Relaxed structures from a DFT study of Mn on Ti's site at the prismatic ⟨a⟩ edge dislocation in Ti (P63/mmc)

They can include metastable forms and reference structures, such as a clean host or a free molecule. Learned potentials proposed many of the starting structures, and made any amorphous part.

The defect in the dipole's cell (MnTi647), relaxed in PBEsol with the first 422 atoms held:
648
Lattice="39.0903 0 0 1.3669 30.2865 0 0 0 9.1859" pbc="T T T"
Ti 26.39 1.419 0.001
Ti 23.411 1.481 0.001
Ti 35.373 1.464 0.001
Ti 38.375 1.549 0.001
Ti 20.424 1.571 0.001
Ti 2.349 1.72 0.001
Ti 17.387 1.731 0.001
Ti 5.351 1.794 0.001
Ti 8.366 1.8 0.001
Ti 11.387 1.804 0.001
Ti 14.396 1.802 0.001
Ti 24.913 3.932 0.001
Ti 27.893 3.876 0.001
Ti 30.874 3.868 0.001
Ti 33.861 3.909 0.001
Ti 21.937 4.013 0.001
Ti 36.849 3.979 0.001
Ti 0.764 4.079 0.001
Ti 18.945 4.115 0.001
Ti 3.854 4.269 0.001
Ti 6.862 4.295 0.001
Ti 9.87 4.295 0.001
Ti 12.877 4.305 0.001
Ti 15.878 4.289 0.001
Ti 26.432 6.398 0.001
Ti 29.382 6.362 0.001
Ti 32.337 6.375 0.001
Ti 35.302 6.436 0.001
Ti 23.477 6.478 0.001
Ti 38.282 6.525 0.001
Ti 2.228 6.642 0.002
Ti 20.506 6.574 0.001
Ti 17.483 6.685 0.001
Ti 5.391 6.898 0.001
Ti 8.375 6.884 0.002
Ti 11.351 6.891 0.001
Ti 14.333 6.92 0.001
Ti 27.943 8.894 0.002
Ti 30.827 8.877 0.002
Ti 33.71 8.913 0.002
Ti 25.071 8.961 0.001
Ti 36.578 9 0.001
Ti 22.211 9.059 0.001
Ti 39.423 9.109 0.001
Ti 19.377 9.171 0.001
Ti 3.113 9.296 0.001
Ti 16.602 9.344 0.001
Ti 5.839 9.607 0.001
Ti 8.523 9.632 0
Ti 11.192 9.638 0.001
Ti 13.875 9.627 0
Ti 23.729 11.575 0.001
Ti 20.923 11.703 0.001
Ti 1.561 11.802 0.001
Ti 18.141 11.864 0.001
Ti 4.327 12.024 0.001
Ti 15.372 12.058 0
Ti 7.117 12.158 0
Ti 9.85 12.176 0
Ti 12.583 12.172 0
Ti 19.621 14.385 0.001
Ti 2.85 14.49 0
Ti 16.836 14.532 0
Ti 5.649 14.619 0
Ti 14.035 14.642 0
Ti 8.451 14.713 0
Ti 11.234 14.721 0
Ti 18.288 17.035 0.001
Ti 4.19 17.102 0
Ti 15.478 17.134 0
Ti 7.008 17.199 0
Ti 12.66 17.216 0
Ti 9.834 17.254 0
Ti 16.933 19.626 0.001
Ti 5.546 19.679 0
Ti 8.393 19.742 0
Ti 14.098 19.705 0
Ti 11.25 19.751 0
Ti 4.048 22.139 0
Ti 18.423 22.095 0.001
Ti 6.919 22.209 0
Ti 9.806 22.24 0
Ti 12.693 22.23 0
Ti 15.567 22.177 0
Ti 17.145 24.63 0.001
Ti 20.098 24.551 0.001
Ti 5.343 24.656 0.001
Ti 8.299 24.703 0.001
Ti 11.252 24.716 0.001
Ti 14.201 24.69 0
Ti 3.774 27.076 0.001
Ti 6.763 27.138 0.001
Ti 15.732 27.129 0.001
Ti 18.709 27.059 0.001
Ti 9.754 27.17 0.001
Ti 12.748 27.167 0.001
Ti 23.264 29.322 0.001
Ti 2.236 29.48 0.001
Ti 20.234 29.476 0.001
Ti 5.241 29.573 0.001
Ti 8.236 29.614 0.001
Ti 11.249 29.623 0.001
Ti 14.257 29.614 0.001
Ti 17.243 29.571 0.001
Ti 24.876 0.684 2.297
Ti 21.884 0.766 2.297
Ti 36.899 0.769 2.298
Ti 0.867 0.935 2.298
Ti 18.854 0.921 2.297
Ti 3.864 1.004 2.298
Ti 6.856 1.041 2.298
Ti 9.875 1.048 2.298
Ti 12.889 1.037 2.298
Ti 15.872 0.995 2.297
Ti 26.385 3.129 2.298
Ti 29.379 3.104 2.298
Ti 32.376 3.125 2.298
Ti 23.403 3.187 2.298
Ti 35.368 3.178 2.298
Ti 20.412 3.292 2.297
Ti 38.373 3.281 2.298
Ti 2.346 3.454 2.298
Ti 5.339 3.489 2.298
Ti 8.357 3.471 2.298
Ti 11.383 3.473 2.298
Ti 14.395 3.491 2.297
Ti 17.376 3.454 2.297
Ti 24.949 5.619 2.298
Ti 27.9 5.572 2.298
Ti 30.854 5.567 2.298
Ti 33.814 5.604 2.298
Ti 22 5.694 2.297
Ti 36.776 5.669 2.298
Ti 0.678 5.772 2.298
Ti 19.022 5.796 2.297
Ti 3.771 5.925 2.298
Ti 6.843 5.861 2.298
Ti 9.865 5.852 2.298
Ti 12.887 5.869 2.298
Ti 15.95 5.94 2.297
Ti 29.377 8.042 2.298
Ti 23.627 8.146 2.298
Ti 26.494 8.072 2.298
Ti 32.266 8.056 2.298
Ti 35.148 8.111 2.298
Ti 20.787 8.239 2.297
Ti 38.002 8.199 2.298
Ti 1.756 8.311 2.298
Ti 7.156 8.42 2.299
Ti 9.861 8.409 2.297
Ti 12.566 8.43 2.298
Ti 17.958 8.35 2.297
Ti 4.507 8.522 2.297
Ti 15.214 8.545 2.297
Ti 25.107 10.613 2.298
Ti 22.278 10.708 2.297
Ti 19.467 10.822 2.297
Ti 39.325 10.765 2.298
Ti 3.027 10.933 2.298
Ti 8.491 11.031 2.296
Ti 11.216 11.036 2.297
Ti 16.682 10.976 2.297
Ti 5.783 11.106 2.297
Ti 13.925 11.126 2.296
Ti 20.94 13.322 2.297
Ti 1.539 13.408 2.297
Ti 18.159 13.468 2.297
Ti 4.312 13.583 2.297
Ti 15.382 13.616 2.296
Ti 7.101 13.678 2.296
Ti 9.845 13.676 2.296
Ti 12.59 13.691 2.296
Ti 19.62 15.993 2.297
Ti 2.842 16.089 2.297
Ti 16.836 16.133 2.297
Ti 5.642 16.208 2.297
Ti 14.029 16.231 2.296
Ti 8.444 16.283 2.297
Ti 11.225 16.29 2.296
Ti 4.16 18.729 2.297
Ti 18.306 18.656 2.297
Ti 6.988 18.82 2.297
Ti 12.653 18.835 2.297
Ti 15.484 18.76 2.297
Ti 9.82 18.866 2.297
Ti 5.482 21.335 2.297
Ti 16.987 21.277 2.297
Ti 8.358 21.395 2.297
Ti 11.242 21.402 2.297
Ti 14.12 21.357 2.297
Ti 3.851 23.811 2.297
Ti 15.668 23.847 2.297
Ti 18.626 23.76 2.297
Ti 6.816 23.886 2.297
Ti 9.772 23.919 2.297
Ti 12.721 23.905 2.297
Ti 20.179 26.227 2.297
Ti 2.291 26.268 2.297
Ti 5.279 26.346 2.297
Ti 17.201 26.312 2.297
Ti 8.265 26.399 2.297
Ti 11.247 26.414 2.297
Ti 14.226 26.38 2.297
Ti 21.695 28.668 2.297
Ti 39.85 28.698 2.297
Ti 3.764 28.789 2.297
Ti 6.75 28.849 2.297
Ti 15.731 28.833 2.297
Ti 18.706 28.764 2.297
Ti 9.744 28.885 2.297
Ti 12.745 28.879 2.297
Ti 26.39 1.419 4.594
Ti 23.411 1.481 4.594
Ti 35.373 1.464 4.594
Ti 38.375 1.549 4.594
Ti 20.424 1.571 4.594
Ti 2.349 1.72 4.594
Ti 17.387 1.73 4.594
Ti 5.351 1.794 4.594
Ti 8.366 1.8 4.594
Ti 11.387 1.803 4.594
Ti 14.396 1.802 4.594
Ti 24.913 3.932 4.594
Ti 27.893 3.875 4.594
Ti 30.874 3.868 4.594
Ti 33.861 3.909 4.594
Ti 21.937 4.013 4.594
Ti 36.849 3.979 4.594
Ti 0.764 4.079 4.594
Ti 18.945 4.115 4.594
Ti 3.854 4.269 4.594
Ti 6.862 4.295 4.594
Ti 9.87 4.295 4.594
Ti 12.877 4.305 4.594
Ti 15.878 4.289 4.594
Ti 26.432 6.398 4.594
Ti 29.382 6.362 4.594
Ti 32.337 6.375 4.594
Ti 35.302 6.436 4.594
Ti 23.477 6.478 4.594
Ti 38.282 6.525 4.594
Ti 2.228 6.642 4.595
Ti 20.506 6.574 4.594
Ti 17.483 6.685 4.594
Ti 5.39 6.898 4.594
Ti 8.375 6.884 4.595
Ti 11.351 6.89 4.594
Ti 14.332 6.92 4.594
Ti 27.943 8.894 4.594
Ti 30.827 8.877 4.595
Ti 33.71 8.913 4.595
Ti 25.071 8.961 4.594
Ti 36.578 9 4.594
Ti 22.211 9.059 4.594
Ti 39.423 9.109 4.594
Ti 19.377 9.171 4.594
Ti 3.113 9.296 4.594
Ti 16.602 9.344 4.594
Ti 5.839 9.607 4.594
Ti 8.523 9.632 4.593
Ti 11.192 9.638 4.594
Ti 13.875 9.628 4.593
Ti 23.729 11.575 4.594
Ti 20.923 11.703 4.594
Ti 1.561 11.802 4.594
Ti 18.142 11.864 4.594
Ti 4.327 12.024 4.593
Ti 15.372 12.058 4.593
Ti 7.117 12.158 4.593
Ti 9.85 12.176 4.593
Ti 12.583 12.172 4.593
Ti 19.621 14.385 4.594
Ti 2.85 14.49 4.593
Ti 16.836 14.532 4.593
Ti 5.649 14.619 4.593
Ti 14.035 14.642 4.593
Ti 8.451 14.714 4.593
Ti 11.234 14.721 4.593
Ti 18.288 17.035 4.594
Ti 4.19 17.102 4.593
Ti 15.478 17.134 4.593
Ti 7.008 17.199 4.593
Ti 12.66 17.216 4.593
Ti 9.834 17.254 4.593
Ti 16.933 19.626 4.593
Ti 5.546 19.679 4.593
Ti 8.393 19.742 4.593
Ti 14.098 19.705 4.593
Ti 11.25 19.751 4.593
Ti 4.048 22.139 4.593
Ti 18.423 22.095 4.593
Ti 6.919 22.209 4.593
Ti 9.806 22.24 4.593
Ti 12.693 22.23 4.593
Ti 15.567 22.177 4.593
Ti 17.145 24.63 4.593
Ti 20.098 24.551 4.594
Ti 5.343 24.656 4.594
Ti 8.299 24.703 4.593
Ti 11.252 24.716 4.593
Ti 14.201 24.69 4.593
Ti 3.774 27.076 4.594
Ti 6.763 27.138 4.594
Ti 15.732 27.129 4.594
Ti 18.709 27.059 4.594
Ti 9.754 27.17 4.594
Ti 12.748 27.167 4.594
Ti 23.264 29.322 4.594
Ti 2.236 29.48 4.594
Ti 20.234 29.476 4.594
Ti 5.241 29.573 4.594
Ti 8.236 29.614 4.594
Ti 11.249 29.623 4.594
Ti 14.257 29.615 4.594
Ti 17.243 29.571 4.594
Ti 24.876 0.684 6.89
Ti 21.884 0.766 6.89
Ti 36.899 0.769 6.89
Ti 0.867 0.935 6.891
Ti 18.854 0.92 6.89
Ti 3.864 1.004 6.89
Ti 6.856 1.041 6.891
Ti 9.875 1.048 6.891
Ti 12.889 1.037 6.89
Ti 15.872 0.995 6.89
Ti 26.385 3.129 6.891
Ti 29.379 3.104 6.891
Ti 32.376 3.125 6.891
Ti 23.403 3.187 6.89
Ti 35.368 3.178 6.891
Ti 20.412 3.292 6.89
Ti 38.373 3.281 6.891
Ti 2.346 3.454 6.891
Ti 5.339 3.489 6.891
Ti 8.357 3.471 6.891
Ti 11.383 3.473 6.891
Ti 14.395 3.491 6.89
Ti 17.376 3.454 6.89
Ti 24.949 5.619 6.891
Ti 27.901 5.572 6.891
Ti 30.854 5.567 6.891
Ti 33.814 5.604 6.891
Ti 22 5.694 6.89
Ti 36.776 5.669 6.891
Ti 0.678 5.773 6.891
Ti 19.022 5.796 6.89
Ti 3.771 5.925 6.891
Ti 6.843 5.861 6.89
Ti 9.865 5.852 6.891
Ti 12.887 5.869 6.891
Ti 15.95 5.94 6.89
Ti 29.377 8.042 6.891
Ti 23.627 8.146 6.891
Ti 26.494 8.072 6.891
Ti 32.266 8.056 6.891
Ti 35.148 8.111 6.891
Ti 20.787 8.239 6.89
Ti 38.002 8.199 6.891
Ti 1.756 8.311 6.891
Ti 7.156 8.42 6.893
Ti 9.861 8.409 6.89
Ti 12.566 8.43 6.89
Ti 17.958 8.35 6.89
Ti 4.507 8.522 6.89
Ti 15.214 8.545 6.89
Ti 25.107 10.613 6.891
Ti 22.278 10.708 6.89
Ti 19.467 10.822 6.89
Ti 39.325 10.765 6.891
Ti 3.027 10.933 6.891
Ti 8.491 11.031 6.889
Ti 11.216 11.037 6.89
Ti 16.682 10.977 6.89
Ti 5.783 11.106 6.89
Ti 13.925 11.126 6.889
Ti 20.94 13.322 6.89
Ti 1.539 13.408 6.89
Ti 18.159 13.468 6.89
Ti 4.312 13.583 6.89
Ti 15.382 13.616 6.889
Ti 7.101 13.678 6.889
Ti 9.845 13.676 6.89
Ti 12.59 13.691 6.889
Ti 19.62 15.993 6.89
Ti 2.842 16.089 6.89
Ti 16.835 16.133 6.89
Ti 5.642 16.209 6.89
Ti 14.029 16.231 6.89
Ti 8.444 16.283 6.89
Ti 11.226 16.29 6.89
Ti 4.16 18.729 6.89
Ti 18.306 18.656 6.89
Ti 6.988 18.82 6.89
Ti 12.653 18.835 6.89
Ti 15.484 18.76 6.89
Ti 9.82 18.866 6.89
Ti 5.482 21.335 6.89
Ti 16.987 21.277 6.89
Ti 8.358 21.395 6.89
Ti 11.242 21.402 6.89
Ti 14.12 21.357 6.89
Ti 3.851 23.811 6.89
Ti 15.668 23.847 6.89
Ti 18.626 23.76 6.89
Ti 6.816 23.886 6.89
Ti 9.772 23.919 6.89
Ti 12.721 23.905 6.89
Ti 20.179 26.227 6.89
Ti 2.291 26.268 6.89
Ti 5.279 26.346 6.89
Ti 17.201 26.312 6.89
Ti 8.265 26.399 6.89
Ti 11.247 26.414 6.89
Ti 14.226 26.38 6.89
Ti 21.695 28.668 6.89
Ti 39.85 28.698 6.89
Ti 3.764 28.789 6.89
Ti 6.75 28.849 6.89
Ti 15.731 28.832 6.89
Ti 18.706 28.764 6.89
Ti 9.744 28.885 6.89
Ti 12.745 28.879 6.89
Ti 32.382 1.408 0.003
Ti 29.386 11.419 0
Ti 32.227 11.428 0.002
Ti 26.552 11.477 0.005
Ti 35.053 11.514 0.001
Ti 37.867 11.632 0
Ti 27.988 14.003 0.001
Ti 30.793 13.966 0.003
Ti 25.188 14.099 0
Ti 22.399 14.233 0.008
Ti 39.16 14.315 0.002
Ti 26.627 16.618 0.045
Ti 32.121 16.588 0.004
Ti 34.901 16.67 0.004
Ti 37.682 16.825 0.002
Ti 1.378 16.984 0
Ti 28.028 19.107 0.032
Ti 33.419 19.185 0.003
Ti 22.558 19.407 0.023
Ti 19.755 19.526 0.006
Ti 38.975 19.468 0.001
Ti 2.707 19.583 0
Ti 24.144 21.902 0.02
Ti 23.085 24.443 0.037
Ti 29.255 24.369 0.042
Ti 32.269 24.386 0.008
Ti 38.476 24.48 0.001
Ti 2.381 24.581 0
Ti 27.72 26.745 0.018
Ti 33.784 26.765 0.013
Ti 36.801 26.803 0.003
Ti 39.858 26.966 0
Ti 29.242 29.212 0.007
Ti 32.266 29.217 0
Ti 38.271 29.319 0.003
Ti 32.06 21.82 0.146
Ti 30.684 19.313 0.16
Ti 26.901 21.71 0.234
Ti 27.879 0.653 2.298
Ti 30.885 0.652 2.298
Ti 33.894 0.682 2.298
Ti 27.95 10.55 2.298
Ti 30.804 10.534 2.298
Ti 33.662 10.569 2.298
Ti 36.502 10.657 2.298
Ti 29.372 13.037 2.298
Ti 32.213 13.045 2.298
Ti 26.549 13.11 2.298
Ti 35.032 13.14 2.297
Ti 23.741 13.198 2.297
Ti 37.839 13.253 2.297
Ti 30.787 15.538 2.297
Ti 27.993 15.584 2.297
Ti 33.573 15.615 2.297
Ti 25.166 15.697 2.297
Ti 36.372 15.742 2.297
Ti 22.395 15.858 2.297
Ti 39.154 15.916 2.297
Ti 29.38 18.025 2.297
Ti 32.152 18.109 2.297
Ti 34.904 18.209 2.297
Ti 23.921 18.339 2.297
Ti 26.644 18.302 2.297
Ti 37.66 18.418 2.297
Ti 21.108 18.507 2.297
Ti 1.348 18.601 2.297
Mn 31.151 20.612 2.298
Ti 33.447 20.642 2.296
Ti 28.759 20.702 2.298
Ti 25.46 20.768 2.297
Ti 36.141 20.923 2.297
Ti 22.697 21.079 2.297
Ti 38.885 21.122 2.297
Ti 2.622 21.239 2.297
Ti 19.873 21.176 2.297
Ti 30.743 23.257 2.297
Ti 33.773 23.391 2.297
Ti 24.729 23.536 2.297
Ti 27.683 23.513 2.297
Ti 21.585 23.646 2.297
Ti 36.91 23.598 2.297
Ti 39.957 23.716 2.297
Ti 26.2 25.979 2.297
Ti 29.29 25.993 2.297
Ti 32.229 25.962 2.298
Ti 35.29 25.996 2.297
Ti 23.165 26.147 2.297
Ti 38.374 26.165 2.297
Ti 24.738 28.525 2.297
Ti 27.725 28.471 2.297
Ti 30.764 28.458 2.297
Ti 33.775 28.475 2.297
Ti 36.786 28.534 2.297
Ti 30.683 19.313 4.437
Ti 26.902 21.71 4.361
Ti 32.06 21.819 4.446
Ti 29.384 1.382 4.599
Ti 32.382 1.408 4.592
Ti 29.386 11.419 4.596
Ti 32.227 11.428 4.594
Ti 26.552 11.477 4.591
Ti 35.053 11.514 4.595
Ti 37.868 11.632 4.595
Ti 27.988 14.003 4.594
Ti 30.793 13.966 4.592
Ti 33.579 14.04 4.597
Ti 25.188 14.1 4.596
Ti 22.4 14.233 4.587
Ti 36.379 14.155 4.597
Ti 39.16 14.315 4.593
Ti 29.405 16.532 4.603
Ti 26.627 16.618 4.55
Ti 32.121 16.588 4.591
Ti 34.901 16.67 4.591
Ti 23.857 16.754 4.603
Ti 37.682 16.825 4.592
Ti 21.082 16.907 4.607
Ti 1.378 16.984 4.594
Ti 28.027 19.107 4.563
Ti 33.419 19.186 4.591
Ti 36.18 19.306 4.601
Ti 22.558 19.406 4.572
Ti 19.755 19.526 4.588
Ti 38.975 19.468 4.593
Ti 2.707 19.583 4.594
Ti 34.726 21.768 4.602
Ti 24.144 21.902 4.575
Ti 37.465 21.929 4.596
Ti 1.201 22.044 4.595
Ti 21.294 22 4.615
Ti 26.158 24.307 4.641
Ti 23.085 24.443 4.558
Ti 29.255 24.369 4.553
Ti 32.269 24.386 4.588
Ti 35.365 24.358 4.597
Ti 38.476 24.48 4.593
Ti 2.381 24.581 4.594
Ti 27.72 26.745 4.577
Ti 24.726 26.795 4.597
Ti 30.754 26.784 4.618
Ti 33.784 26.765 4.582
Ti 36.801 26.803 4.592
Ti 21.695 26.947 4.596
Ti 39.858 26.966 4.594
Ti 26.252 29.248 4.602
Ti 29.242 29.212 4.588
Ti 32.267 29.217 4.595
Ti 35.268 29.245 4.596
Ti 38.271 29.318 4.592
Ti 25.319 19.269 4.68
Ti 29.424 21.845 4.824
Ti 27.863 0.643 6.891
Ti 30.898 0.652 6.891
Ti 33.892 0.685 6.891
Ti 27.948 10.548 6.891
Ti 30.806 10.533 6.891
Ti 33.662 10.57 6.891
Ti 36.501 10.659 6.891
Ti 29.373 13.04 6.891
Ti 32.212 13.043 6.891
Ti 26.547 13.092 6.891
Ti 35.03 13.142 6.891
Ti 23.733 13.2 6.89
Ti 37.841 13.258 6.89
Ti 30.783 15.542 6.891
Ti 27.963 15.585 6.891
Ti 33.574 15.629 6.89
Ti 25.193 15.693 6.89
Ti 22.401 15.824 6.89
Ti 36.364 15.761 6.89
Ti 39.15 15.916 6.89
Ti 26.663 18.105 6.89
Ti 29.419 18.061 6.89
Ti 32.089 18.11 6.89
Ti 34.865 18.218 6.89
Ti 23.847 18.36 6.89
Ti 37.651 18.421 6.89
Ti 1.343 18.6 6.89
Ti 21.113 18.554 6.89
Ti 28.076 20.498 6.89
Ti 30.782 20.583 6.891
Ti 33.402 20.668 6.89
Ti 36.107 20.928 6.89
Ti 22.77 21.033 6.89
Ti 25.571 21.05 6.89
Ti 38.876 21.116 6.89
Ti 2.62 21.238 6.89
Ti 19.859 21.169 6.89
Ti 27.792 23.301 6.89
Ti 30.798 23.421 6.891
Ti 33.78 23.404 6.891
Ti 24.525 23.583 6.89
Ti 36.907 23.603 6.89
Ti 21.606 23.683 6.89
Ti 39.953 23.715 6.89
Ti 29.217 25.943 6.89
Ti 26.231 25.998 6.89
Ti 32.289 25.965 6.89
Ti 35.293 26.011 6.89
Ti 23.171 26.117 6.89
Ti 38.371 26.164 6.89
Ti 27.746 28.443 6.89
Ti 24.722 28.521 6.89
Ti 30.748 28.479 6.89
Ti 33.772 28.462 6.89
Ti 36.796 28.537 6.89
Ti 29.424 21.845 8.957
Ti 25.318 19.27 9.101
Ti 26.158 24.307 9.139
Ti 29.383 1.383 9.182
Ti 33.579 14.04 9.184
Ti 36.379 14.155 9.184
Ti 29.405 16.532 9.178
Ti 23.857 16.754 9.178
Ti 21.082 16.907 9.174
Ti 36.18 19.306 9.179
Ti 34.727 21.768 9.179
Ti 37.465 21.929 9.184
Ti 1.201 22.044 9.184
Ti 21.294 22 9.165
Ti 35.366 24.358 9.184
Ti 24.726 26.795 9.183
Ti 30.754 26.784 9.163
Ti 21.695 26.947 9.184
Ti 26.252 29.248 9.179
Ti 35.268 29.245 9.184
